Relaxed structures from a DFT study of C at the (11-21)[1-100] symmetric tilt grain boundary in hcp Ru

They can include metastable forms and reference structures, such as a clean host or a free molecule. Learned potentials proposed many of the starting structures, and made any amorphous part.

A periodic cell (CRu159), relaxed in r2SCAN with the first 28 atoms held:
160
Lattice="9.3673 0 0 -4.6836 8.9433 0 0 0 25.8807" pbc="T T T"
Ru 2.342 2.517 0
Ru 7.025 2.517 0
Ru 0 6.989 0
Ru 4.684 6.989 0
Ru 1.033 0.376 0.723
Ru 5.717 0.376 0.723
Ru -1.309 4.848 0.723
Ru 3.375 4.848 0.723
Ru 0.158 2.822 1.337
Ru 4.842 2.822 1.337
Ru -2.184 7.294 1.337
Ru 2.5 7.294 1.337
Ru 3.35 0.806 1.944
Ru 8.034 0.806 1.944
Ru 1.008 5.278 1.944
Ru 5.692 5.278 1.944
Ru 1.333 0.806 23.937
Ru 6.017 0.806 23.937
Ru -1.008 5.278 23.937
Ru 3.675 5.278 23.937
Ru -0.158 2.822 24.543
Ru 4.526 2.822 24.543
Ru -2.5 7.294 24.543
Ru 2.184 7.294 24.543
Ru 3.65 0.376 25.157
Ru 8.334 0.376 25.157
Ru 1.309 4.848 25.157
Ru 5.992 4.848 25.157
Ru 2.501 3.225 2.609
Ru 7.182 3.226 2.608
Ru 0.158 7.699 2.611
Ru 4.842 7.699 2.61
Ru 5.658 1.198 3.249
Ru -1.366 5.671 3.25
Ru 3.317 5.673 3.25
Ru 0.976 1.198 3.251
Ru 0.194 3.652 3.888
Ru 4.876 3.653 3.888
Ru -2.148 8.123 3.889
Ru 2.536 8.123 3.891
Ru 3.314 1.618 4.543
Ru 8.002 1.62 4.54
Ru 0.973 6.09 4.541
Ru 5.658 6.093 4.543
Ru 2.534 4.06 5.191
Ru 7.219 4.063 5.189
Ru 0.196 8.533 5.193
Ru 4.879 8.534 5.192
Ru 0.977 2.031 5.841
Ru 5.666 2.029 5.832
Ru -1.364 6.506 5.837
Ru 3.322 6.502 5.837
Ru 2.534 0.001 6.501
Ru 0.194 4.465 6.474
Ru 4.877 4.472 6.474
Ru 2.535 8.936 6.47
Ru 3.331 2.436 7.106
Ru 8.007 2.437 7.111
Ru 0.985 6.896 7.111
Ru 5.663 6.906 7.12
Ru 4.89 0.402 7.75
Ru 0.2 0.406 7.763
Ru -2.141 4.873 7.755
Ru 2.539 4.867 7.754
Ru 0.991 2.837 8.409
Ru 5.676 2.849 8.397
Ru -1.353 7.313 8.404
Ru 3.322 7.311 8.416
Ru 2.55 0.803 9.045
Ru 7.219 0.82 9.08
Ru 0.198 5.294 9.061
Ru 4.88 5.295 9.052
Ru -1.351 3.277 9.691
Ru 3.337 3.262 9.694
Ru -3.694 7.736 9.719
Ru 1.008 7.716 9.701
Ru 0.171 1.224 10.301
Ru 4.862 1.221 10.304
Ru -2.167 5.717 10.323
Ru 2.503 5.67 10.338
Ru 5.684 3.67 10.978
Ru -1.308 8.121 11.019
Ru 3.346 8.12 10.987
Ru 1.107 3.523 11.075
Ru 7.155 1.651 11.586
Ru 0.182 6.087 11.615
Ru 4.819 6.109 11.67
C 1.591 1.864 12.136
Ru -1.331 4.131 12.218
Ru 3.396 4.08 12.199
Ru 1.033 8.545 12.216
Ru -3.452 8.807 12.25
Ru 4.633 1.929 12.878
Ru 2.399 6.428 12.9
Ru -2.372 6.456 12.93
Ru -0.183 2.017 13.026
Ru 5.976 4.101 13.644
Ru 1.274 4.153 13.65
Ru 3.639 8.562 13.634
Ru -1.034 8.544 13.652
Ru 2.193 1.662 14.105
Ru 6.767 1.623 14.257
Ru -0.198 6.129 14.302
Ru 4.528 6.138 14.307
Ru -1.048 3.656 14.907
Ru 3.662 3.667 14.875
Ru 1.335 8.127 14.882
Ru -3.362 8.175 14.863
Ru 4.479 1.239 15.533
Ru -2.513 5.724 15.54
Ru 2.174 5.717 15.542
Ru -0.206 1.247 15.552
Ru 1.356 3.256 16.145
Ru 6.017 3.275 16.173
Ru -0.992 7.747 16.203
Ru 3.7 7.75 16.189
Ru 2.125 0.817 16.824
Ru 6.82 0.825 16.811
Ru -0.2 5.298 16.83
Ru 4.473 5.294 16.829
Ru 3.691 2.848 17.466
Ru -0.981 2.851 17.475
Ru -3.328 7.321 17.479
Ru 1.361 7.328 17.473
Ru -0.205 0.408 18.131
Ru 4.479 0.413 18.122
Ru -2.541 4.879 18.121
Ru 2.139 4.876 18.113
Ru 1.353 2.444 18.767
Ru 6.042 2.441 18.767
Ru -0.982 6.912 18.768
Ru 3.698 6.911 18.772
Ru 2.147 0.007 19.395
Ru 6.83 0.002 19.407
Ru -0.197 4.473 19.409
Ru 4.488 4.471 19.406
Ru -0.984 2.037 20.047
Ru 3.701 2.038 20.042
Ru -3.322 6.508 20.042
Ru 1.361 6.507 20.043
Ru 2.147 4.067 20.687
Ru 6.83 4.067 20.689
Ru -0.197 8.538 20.687
Ru 4.487 8.538 20.689
Ru 1.367 1.625 21.336
Ru 6.049 1.625 21.339
Ru -0.975 6.097 21.341
Ru 3.709 6.093 21.339
Ru -0.196 3.655 21.992
Ru 4.488 3.654 21.99
Ru -2.538 8.126 21.991
Ru 2.146 8.125 21.991
Ru 3.707 1.201 22.63
Ru 8.391 1.202 22.631
Ru 1.365 5.673 22.631
Ru 6.049 5.674 22.63
Ru 2.181 3.226 23.271
Ru 6.864 3.227 23.272
Ru -0.16 7.7 23.272
Ru 4.523 7.699 23.27

A periodic cell (CRu159), relaxed in r2SCAN with the first 28 atoms held:
160
Lattice="9.3673 0 0 -4.6836 8.9433 0 0 0 25.8807" pbc="T T T"
Ru 2.342 2.517 0
Ru 7.025 2.517 0
Ru 0 6.989 0
Ru 4.684 6.989 0
Ru 1.033 0.376 0.723
Ru 5.717 0.376 0.723
Ru -1.309 4.848 0.723
Ru 3.375 4.848 0.723
Ru 0.158 2.822 1.337
Ru 4.842 2.822 1.337
Ru -2.184 7.294 1.337
Ru 2.5 7.294 1.337
Ru 3.35 0.806 1.944
Ru 8.034 0.806 1.944
Ru 1.008 5.278 1.944
Ru 5.692 5.278 1.944
Ru 1.333 0.806 23.937
Ru 6.017 0.806 23.937
Ru -1.008 5.278 23.937
Ru 3.675 5.278 23.937
Ru -0.158 2.822 24.543
Ru 4.526 2.822 24.543
Ru -2.5 7.294 24.543
Ru 2.184 7.294 24.543
Ru 3.65 0.376 25.157
Ru 8.334 0.376 25.157
Ru 1.309 4.848 25.157
Ru 5.992 4.848 25.157
Ru 2.49 3.223 2.609
Ru 7.174 3.224 2.61
Ru 0.148 7.695 2.609
Ru 4.832 7.694 2.608
Ru 0.962 1.196 3.251
Ru 5.646 1.197 3.253
Ru -1.38 5.665 3.251
Ru 3.304 5.667 3.251
Ru 0.176 3.648 3.886
Ru 4.861 3.648 3.885
Ru -2.165 8.12 3.886
Ru 2.517 8.12 3.887
Ru 3.294 1.615 4.543
Ru 7.98 1.615 4.54
Ru 0.951 6.086 4.543
Ru 5.637 6.087 4.54
Ru 2.507 4.057 5.191
Ru 7.195 4.051 5.19
Ru 0.168 8.524 5.191
Ru 4.851 8.529 5.189
Ru 0.947 2.023 5.833
Ru 5.632 2.023 5.83
Ru -1.395 6.497 5.837
Ru 3.29 6.496 5.837
Ru 0.157 4.465 6.478
Ru 4.842 4.465 6.468
Ru -2.183 8.932 6.473
Ru 2.503 8.932 6.477
Ru 3.289 2.419 7.108
Ru 7.967 2.431 7.142
Ru 0.945 6.895 7.113
Ru 5.628 6.902 7.106
Ru 0.16 0.386 7.754
Ru 4.846 0.391 7.753
Ru -2.19 4.873 7.758
Ru 2.494 4.863 7.758
Ru 0.938 2.828 8.394
Ru 5.617 2.828 8.394
Ru -1.394 7.312 8.405
Ru 3.272 7.31 8.411
Ru 0.151 5.251 9.047
Ru 4.822 5.288 9.039
Ru 2.502 0.804 9.063
Ru 7.171 0.795 9.062
Ru -1.403 3.226 9.675
Ru 3.288 3.255 9.72
Ru -3.743 7.736 9.691
Ru 0.917 7.685 9.722
Ru 0.135 1.241 10.32
Ru 4.814 1.209 10.32
Ru -2.245 5.674 10.328
Ru 2.459 5.701 10.346
Ru 5.592 3.632 10.927
Ru 0.977 3.609 10.983
Ru -1.349 8.114 11.006
Ru 3.311 8.14 11.008
Ru 2.506 1.622 11.63
Ru 4.782 6.128 11.601
Ru 7.131 1.678 11.689
Ru 0.021 5.87 11.75
C -1.756 4.857 12.086
Ru 3.34 4.088 12.225
Ru 0.988 8.54 12.179
Ru -3.709 8.604 12.199
Ru -0.044 2.001 12.904
Ru 4.742 1.978 12.918
Ru 2.324 6.432 12.938
Ru -2.364 6.55 12.96
Ru 6.321 4.033 13.414
Ru 1.305 4.112 13.662
Ru 3.678 8.541 13.686
Ru -0.998 8.606 13.679
Ru 4.596 6.058 14.227
Ru 2.183 1.665 14.274
Ru 6.94 1.666 14.297
Ru -0.11 6.171 14.326
Ru -0.926 3.676 14.921
Ru 3.733 3.672 14.871
Ru -3.341 8.152 14.901
Ru 1.361 8.168 14.897
Ru -2.461 5.714 15.524
Ru 2.214 5.723 15.537
Ru -0.119 1.249 15.55
Ru 4.553 1.265 15.553
Ru 1.427 3.283 16.183
Ru 6.083 3.289 16.163
Ru 3.744 7.733 16.177
Ru -0.956 7.765 16.205
Ru 2.186 0.835 16.827
Ru 6.867 0.831 16.831
Ru -0.149 5.309 16.836
Ru 4.531 5.293 16.82
Ru -0.93 2.869 17.456
Ru 3.752 2.864 17.48
Ru -3.284 7.329 17.47
Ru 1.406 7.331 17.474
Ru -0.164 0.417 18.125
Ru 4.526 0.416 18.129
Ru -2.498 4.891 18.117
Ru 2.188 4.891 18.131
Ru 1.398 2.449 18.772
Ru 6.083 2.454 18.758
Ru -0.948 6.92 18.776
Ru 3.737 6.916 18.772
Ru 2.178 0.006 19.409
Ru 6.864 0.01 19.409
Ru -0.164 4.475 19.412
Ru 4.526 4.481 19.408
Ru -0.95 2.04 20.049
Ru 3.734 2.042 20.044
Ru -3.292 6.512 20.044
Ru 1.389 6.514 20.046
Ru 2.174 4.073 20.692
Ru 6.857 4.069 20.689
Ru -0.17 8.543 20.692
Ru 4.515 8.54 20.689
Ru 1.388 1.628 21.336
Ru 6.071 1.63 21.337
Ru -0.955 6.1 21.341
Ru 3.73 6.1 21.338
Ru -0.178 3.658 21.993
Ru 4.504 3.657 21.992
Ru -2.522 8.129 21.994
Ru 2.163 8.13 21.994
Ru 3.72 1.204 22.63
Ru 8.405 1.205 22.628
Ru 1.378 5.675 22.631
Ru 6.061 5.674 22.631
Ru 2.19 3.227 23.273
Ru 6.874 3.228 23.272
Ru -0.152 7.699 23.273
Ru 4.532 7.699 23.273

A periodic cell (CRu159), relaxed in r2SCAN with the first 28 atoms held:
160
Lattice="9.3673 0 0 -4.6836 8.9433 0 0 0 25.8807" pbc="T T T"
Ru 2.342 2.517 0
Ru 7.025 2.517 0
Ru 0 6.989 0
Ru 4.684 6.989 0
Ru 1.033 0.376 0.723
Ru 5.717 0.376 0.723
Ru -1.309 4.848 0.723
Ru 3.375 4.848 0.723
Ru 0.158 2.822 1.337
Ru 4.842 2.822 1.337
Ru -2.184 7.294 1.337
Ru 2.5 7.294 1.337
Ru 3.35 0.806 1.944
Ru 8.034 0.806 1.944
Ru 1.008 5.278 1.944
Ru 5.692 5.278 1.944
Ru 1.333 0.806 23.937
Ru 6.017 0.806 23.937
Ru -1.008 5.278 23.937
Ru 3.675 5.278 23.937
Ru -0.158 2.822 24.543
Ru 4.526 2.822 24.543
Ru -2.5 7.294 24.543
Ru 2.184 7.294 24.543
Ru 3.65 0.376 25.157
Ru 8.334 0.376 25.157
Ru 1.309 4.848 25.157
Ru 5.992 4.848 25.157
Ru 2.496 3.237 2.608
Ru 7.181 3.237 2.606
Ru 0.154 7.711 2.608
Ru 4.838 7.71 2.608
Ru -1.373 5.689 3.25
Ru 0.967 1.216 3.252
Ru 5.649 1.216 3.253
Ru 3.308 5.688 3.25
Ru 0.187 3.672 3.889
Ru 4.867 3.674 3.888
Ru -2.157 8.147 3.89
Ru 2.528 8.146 3.888
Ru 3.302 1.649 4.542
Ru 7.985 1.65 4.542
Ru 0.964 6.12 4.539
Ru 5.645 6.122 4.539
Ru 2.525 4.097 5.195
Ru 7.202 4.096 5.188
Ru 0.178 8.569 5.193
Ru 4.865 8.572 5.192
Ru 5.648 2.065 5.833
Ru -1.378 6.544 5.836
Ru 3.305 6.538 5.835
Ru 0.965 2.074 5.861
Ru 2.52 0.044 6.482
Ru 7.198 0.033 6.469
Ru 0.17 4.516 6.464
Ru 4.86 4.516 6.473
Ru 3.303 2.489 7.118
Ru 7.981 2.484 7.102
Ru 0.966 6.95 7.106
Ru 5.645 6.956 7.108
Ru -2.17 4.932 7.747
Ru 0.169 0.456 7.754
Ru 4.862 0.452 7.768
Ru 2.511 4.925 7.755
Ru 0.954 2.893 8.396
Ru 5.65 2.911 8.434
Ru -1.377 7.381 8.405
Ru 3.304 7.38 8.411
Ru 0.176 5.354 9.047
Ru 2.526 0.889 9.085
Ru 7.181 0.863 9.055
Ru 4.873 5.373 9.051
Ru 3.332 3.345 9.649
Ru -1.37 3.325 9.658
Ru -3.696 7.831 9.671
Ru 0.983 7.775 9.698
Ru 4.825 1.295 10.337
Ru -2.178 5.779 10.328
Ru 0.135 1.303 10.356
Ru 2.426 5.684 10.403
Ru 5.707 3.733 10.971
Ru 3.328 8.195 10.985
Ru -1.325 8.177 11.052
C 1.911 4.039 11.47
Ru 7.186 1.704 11.565
Ru 2.276 2.066 11.598
Ru 0.152 6.168 11.56
Ru 4.883 6.282 11.569
Ru -1.208 4.106 12.212
Ru 1.046 8.619 12.221
Ru -3.53 8.691 12.257
Ru 3.667 4.262 12.382
Ru -0.115 1.887 12.99
Ru 4.614 1.921 12.961
Ru -2.411 6.418 12.977
Ru 2.277 6.462 12.984
Ru 1.283 4.002 13.429
Ru 6.094 3.986 13.639
Ru -1.025 8.492 13.679
Ru 3.693 8.482 13.673
Ru 6.858 1.539 14.247
Ru 2.193 1.572 14.218
Ru -0.138 6.025 14.242
Ru 4.556 6 14.253
Ru -0.966 3.587 14.883
Ru 3.716 3.59 14.902
Ru -3.348 8.069 14.889
Ru 1.341 8.063 14.896
Ru -2.489 5.644 15.532
Ru 2.171 5.616 15.496
Ru -0.164 1.166 15.564
Ru 4.512 1.171 15.551
Ru 1.389 3.186 16.171
Ru 6.06 3.197 16.166
Ru -0.959 7.668 16.188
Ru 3.714 7.662 16.181
Ru 2.163 0.75 16.829
Ru 6.844 0.76 16.825
Ru -0.171 5.219 16.815
Ru 4.5 5.222 16.825
Ru -0.956 2.792 17.474
Ru 3.725 2.787 17.487
Ru -3.305 7.257 17.475
Ru 1.383 7.254 17.464
Ru -0.181 0.349 18.122
Ru 4.507 0.348 18.127
Ru -2.52 4.823 18.121
Ru 2.168 4.824 18.119
Ru 1.376 2.394 18.752
Ru 6.062 2.39 18.768
Ru -0.964 6.858 18.766
Ru 3.72 6.859 18.768
Ru -0.178 4.428 19.402
Ru 4.509 4.427 19.407
Ru -2.521 8.9 19.403
Ru 2.163 8.896 19.403
Ru -0.964 1.994 20.043
Ru 3.72 1.994 20.045
Ru -3.307 6.468 20.044
Ru 1.375 6.465 20.042
Ru 2.16 4.03 20.685
Ru 6.845 4.031 20.689
Ru -0.182 8.499 20.689
Ru 4.503 8.501 20.69
Ru 1.378 1.595 21.339
Ru 6.062 1.594 21.339
Ru -0.964 6.065 21.338
Ru 3.719 6.066 21.34
Ru -0.185 3.629 21.991
Ru 4.499 3.63 21.993
Ru -2.526 8.102 21.991
Ru 2.156 8.101 21.992
Ru 3.713 1.183 22.628
Ru 8.396 1.183 22.629
Ru 1.371 5.654 22.628
Ru 6.055 5.655 22.629
Ru 2.188 3.215 23.27
Ru 6.872 3.215 23.27
Ru -0.153 7.686 23.27
Ru 4.53 7.687 23.27

A periodic cell (CRu159), relaxed in r2SCAN with the first 28 atoms held:
160
Lattice="9.3673 0 0 -4.6836 8.9433 0 0 0 25.8807" pbc="T T T"
Ru 2.342 2.517 0
Ru 7.025 2.517 0
Ru 0 6.989 0
Ru 4.684 6.989 0
Ru 1.033 0.376 0.723
Ru 5.717 0.376 0.723
Ru -1.309 4.848 0.723
Ru 3.375 4.848 0.723
Ru 0.158 2.822 1.337
Ru 4.842 2.822 1.337
Ru -2.184 7.294 1.337
Ru 2.5 7.294 1.337
Ru 3.35 0.806 1.944
Ru 8.034 0.806 1.944
Ru 1.008 5.278 1.944
Ru 5.692 5.278 1.944
Ru 1.333 0.806 23.937
Ru 6.017 0.806 23.937
Ru -1.008 5.278 23.937
Ru 3.675 5.278 23.937
Ru -0.158 2.822 24.543
Ru 4.526 2.822 24.543
Ru -2.5 7.294 24.543
Ru 2.184 7.294 24.543
Ru 3.65 0.376 25.157
Ru 8.334 0.376 25.157
Ru 1.309 4.848 25.157
Ru 5.992 4.848 25.157
Ru 2.504 3.218 2.609
Ru 7.188 3.218 2.61
Ru 0.162 7.689 2.609
Ru 4.845 7.689 2.609
Ru 0.983 1.184 3.25
Ru 5.667 1.184 3.25
Ru 3.324 5.655 3.249
Ru -1.359 5.654 3.25
Ru 0.202 3.63 3.888
Ru 4.885 3.632 3.888
Ru -2.14 8.105 3.89
Ru 2.544 8.105 3.888
Ru 3.329 1.595 4.539
Ru 8.013 1.594 4.541
Ru 0.985 6.068 4.538
Ru 5.671 6.067 4.54
Ru 2.549 4.032 5.189
Ru 7.235 4.031 5.193
Ru 0.208 8.502 5.194
Ru 4.891 8.503 5.191
Ru 0.995 1.993 5.833
Ru 5.681 1.997 5.835
Ru -1.345 6.465 5.834
Ru 3.339 6.468 5.832
Ru 0.214 4.431 6.476
Ru 4.897 4.431 6.475
Ru -2.127 8.9 6.47
Ru 2.556 8.905 6.47
Ru 3.349 2.388 7.107
Ru 8.033 2.39 7.12
Ru 1.004 6.862 7.115
Ru 5.687 6.865 7.117
Ru 2.565 4.828 7.746
Ru 4.907 0.349 7.758
Ru 0.227 0.36 7.787
Ru -2.117 4.821 7.755
Ru 1.016 2.796 8.399
Ru 5.698 2.798 8.402
Ru -1.333 7.252 8.401
Ru 3.35 7.256 8.393
Ru 2.581 0.756 9.043
Ru 7.256 0.752 9.046
Ru 0.223 5.225 9.062
Ru 4.921 5.226 9.063
Ru -1.317 3.181 9.709
Ru 3.382 3.207 9.683
Ru -3.659 7.667 9.714
Ru 1.014 7.67 9.717
Ru 0.227 1.163 10.332
Ru -2.114 5.633 10.34
Ru 2.557 5.651 10.322
Ru 4.911 1.169 10.362
Ru 1.07 3.602 10.954
Ru 5.746 3.597 10.996
Ru -1.294 8.037 10.97
Ru 3.386 8.069 10.966
Ru 7.255 1.515 11.611
Ru 2.588 1.552 11.561
Ru 4.878 6.027 11.648
Ru 0.178 5.974 11.674
Ru 3.394 4.039 12.229
Ru 1.046 8.495 12.268
Ru -3.579 8.553 12.315
Ru -1.14 3.754 12.391
Ru -2.214 6.383 12.835
Ru 4.747 1.967 12.891
Ru 2.481 6.461 12.851
Ru 3.558 8.686 13.536
Ru 1.215 4.188 13.583
Ru 5.914 4.18 13.601
Ru -1.174 8.648 13.571
C -0.039 2.582 13.733
Ru 1.938 1.7 14.132
Ru 6.769 1.71 14.31
Ru -0.233 6.216 14.338
Ru 4.468 6.192 14.32
Ru 3.633 3.688 14.852
Ru -3.401 8.216 14.895
Ru 1.32 8.185 14.9
Ru -1.07 3.756 15.017
Ru -0.236 1.312 15.516
Ru 4.463 1.293 15.51
Ru 2.16 5.759 15.523
Ru -2.549 5.81 15.55
Ru 1.322 3.337 16.182
Ru 5.985 3.343 16.186
Ru -1.036 7.823 16.19
Ru 3.646 7.814 16.189
Ru 2.092 0.884 16.798
Ru 6.769 0.877 16.815
Ru 4.44 5.341 16.817
Ru -0.229 5.37 16.852
Ru -1.013 2.901 17.498
Ru 3.666 2.888 17.465
Ru -3.355 7.374 17.482
Ru 1.339 7.383 17.474
Ru -0.233 0.46 18.117
Ru 4.451 0.456 18.125
Ru -2.571 4.93 18.122
Ru 2.117 4.928 18.116
Ru 1.332 2.483 18.763
Ru 6.018 2.486 18.773
Ru -1.009 6.959 18.779
Ru 3.678 6.953 18.765
Ru 2.124 0.047 19.397
Ru 6.81 0.04 19.41
Ru -0.214 4.512 19.42
Ru 4.468 4.508 19.408
Ru 3.682 2.072 20.043
Ru -3.341 6.544 20.043
Ru 1.342 6.541 20.044
Ru -1.001 2.067 20.054
Ru 2.129 4.096 20.685
Ru 6.814 4.098 20.691
Ru -0.212 8.57 20.688
Ru 4.47 8.567 20.687
Ru 1.354 1.65 21.339
Ru 6.037 1.651 21.341
Ru -0.986 6.122 21.342
Ru 3.696 6.119 21.339
Ru -0.205 3.675 21.993
Ru 4.477 3.675 21.99
Ru -2.548 8.147 21.99
Ru 2.136 8.145 21.989
Ru 3.7 1.217 22.632
Ru 8.385 1.217 22.633
Ru 1.36 5.689 22.632
Ru 6.042 5.69 22.632
Ru 2.175 3.238 23.273
Ru 6.858 3.238 23.274
Ru -0.168 7.711 23.272
Ru 4.515 7.71 23.27

A periodic cell (CRu160), relaxed in r2SCAN with the first 28 atoms held:
161
Lattice="9.3673 0 0 -4.6836 8.9433 0 0 0 25.8807" pbc="T T T"
Ru 2.342 2.517 0
Ru 7.025 2.517 0
Ru 0 6.989 0
Ru 4.684 6.989 0
Ru 1.033 0.376 0.723
Ru 5.717 0.376 0.723
Ru -1.309 4.848 0.723
Ru 3.375 4.848 0.723
Ru 0.158 2.822 1.337
Ru 4.842 2.822 1.337
Ru -2.184 7.294 1.337
Ru 2.5 7.294 1.337
Ru 3.35 0.806 1.944
Ru 8.034 0.806 1.944
Ru 1.008 5.278 1.944
Ru 5.692 5.278 1.944
Ru 1.333 0.806 23.937
Ru 6.017 0.806 23.937
Ru -1.008 5.278 23.937
Ru 3.675 5.278 23.937
Ru -0.158 2.822 24.543
Ru 4.526 2.822 24.543
Ru -2.5 7.294 24.543
Ru 2.184 7.294 24.543
Ru 3.65 0.376 25.157
Ru 8.334 0.376 25.157
Ru 1.309 4.848 25.157
Ru 5.992 4.848 25.157
Ru 2.495 3.229 2.599
Ru 7.18 3.229 2.601
Ru 0.155 7.702 2.6
Ru 4.837 7.699 2.602
Ru 0.97 1.202 3.24
Ru 5.654 1.204 3.24
Ru -1.372 5.674 3.242
Ru 3.313 5.67 3.243
Ru 0.185 3.657 3.874
Ru 4.871 3.656 3.88
Ru -2.155 8.131 3.878
Ru 2.529 8.127 3.877
Ru 3.308 1.634 4.527
Ru 7.99 1.627 4.532
Ru 0.965 6.1 4.522
Ru 5.651 6.093 4.532
Ru 2.522 4.067 5.185
Ru 7.21 4.068 5.18
Ru 0.178 8.545 5.169
Ru 4.867 8.538 5.176
Ru 0.958 2.037 5.803
Ru 5.66 2.034 5.825
Ru -1.378 6.513 5.816
Ru 3.315 6.504 5.823
Ru 2.514 0.005 6.449
Ru 0.176 4.488 6.437
Ru 7.221 0.004 6.464
Ru 4.858 4.475 6.46
Ru 0.998 6.946 7.042
Ru 3.315 2.439 7.11
Ru 7.986 2.437 7.09
Ru 5.647 6.908 7.093
Ru 0.18 0.389 7.738
Ru 4.869 0.406 7.737
Ru -2.178 4.89 7.731
Ru 2.541 4.886 7.739
Ru 1.02 2.759 8.338
Ru 5.634 2.842 8.384
Ru 3.308 7.299 8.403
Ru -1.428 7.368 8.375
Ru 0.157 5.491 8.933
Ru 7.22 0.789 9.042
Ru 2.543 0.81 9.069
Ru 4.873 5.283 9.055
Ru -1.494 3.178 9.723
Ru 3.324 3.261 9.716
Ru -3.714 7.745 9.691
Ru 0.987 7.752 9.692
C 0.301 3.826 9.773
Ru 4.853 1.223 10.334
Ru -2.209 5.721 10.335
Ru 0.174 1.208 10.36
Ru 2.476 5.691 10.367
Ru 5.691 3.66 11.029
Ru -1.329 8.09 10.985
Ru 3.341 8.117 10.993
Ru 1.184 3.481 11.36
Ru 7.172 1.601 11.638
Ru 0.17 6.103 11.584
Ru 4.847 6.118 11.593
Ru 2.642 1.524 11.66
Ru -1.298 4.081 12.235
Ru 1.022 8.521 12.224
Ru 3.461 4.1 12.304
Ru -3.638 8.553 12.252
Ru 4.767 1.926 12.955
Ru -2.356 6.404 12.966
Ru 2.319 6.4 12.968
Ru -0.085 1.922 13.056
Ru 6.022 4.07 13.697
Ru 3.638 8.531 13.679
Ru -1.051 8.565 13.657
Ru 1.295 4.102 13.764
Ru 2.165 1.637 14.306
Ru 6.904 1.636 14.322
Ru -0.166 6.122 14.293
Ru 4.528 6.082 14.28
Ru 3.683 3.643 14.919
Ru -1.001 3.665 14.936
Ru -3.351 8.113 14.9
Ru 1.334 8.125 14.906
Ru -0.144 1.225 15.578
Ru 4.522 1.226 15.571
Ru -2.502 5.707 15.577
Ru 2.194 5.713 15.584
Ru 1.379 3.254 16.237
Ru 6.053 3.257 16.217
Ru -0.974 7.732 16.204
Ru 3.718 7.732 16.206
Ru 2.159 0.8 16.846
Ru 4.497 5.278 16.847
Ru 6.837 0.805 16.852
Ru -0.186 5.286 16.851
Ru -0.965 2.839 17.504
Ru 3.717 2.837 17.505
Ru -3.31 7.309 17.501
Ru 1.376 7.311 17.499
Ru 4.501 0.397 18.144
Ru -0.184 0.394 18.156
Ru -2.524 4.869 18.15
Ru 2.16 4.871 18.155
Ru 1.374 2.427 18.795
Ru 6.058 2.428 18.792
Ru -0.968 6.904 18.79
Ru 3.715 6.901 18.79
Ru -0.181 4.463 19.426
Ru 4.505 4.463 19.425
Ru -2.522 8.934 19.428
Ru 2.162 8.934 19.428
Ru -0.97 2.028 20.064
Ru 3.715 2.027 20.062
Ru -3.311 6.499 20.059
Ru 1.371 6.5 20.061
Ru 2.158 4.059 20.706
Ru 6.841 4.059 20.705
Ru -0.184 8.531 20.705
Ru 4.5 8.53 20.704
Ru 1.375 1.618 21.353
Ru 6.059 1.618 21.353
Ru -0.966 6.09 21.352
Ru 3.718 6.089 21.352
Ru -0.187 3.649 22.004
Ru 4.496 3.649 22.003
Ru -2.53 8.121 22.003
Ru 2.154 8.12 22.003
Ru 3.711 1.198 22.64
Ru 8.395 1.197 22.641
Ru 1.37 5.669 22.639
Ru 6.053 5.669 22.639
Ru 2.186 3.224 23.28
Ru 6.87 3.224 23.28
Ru -0.156 7.696 23.279
Ru 4.528 7.696 23.28
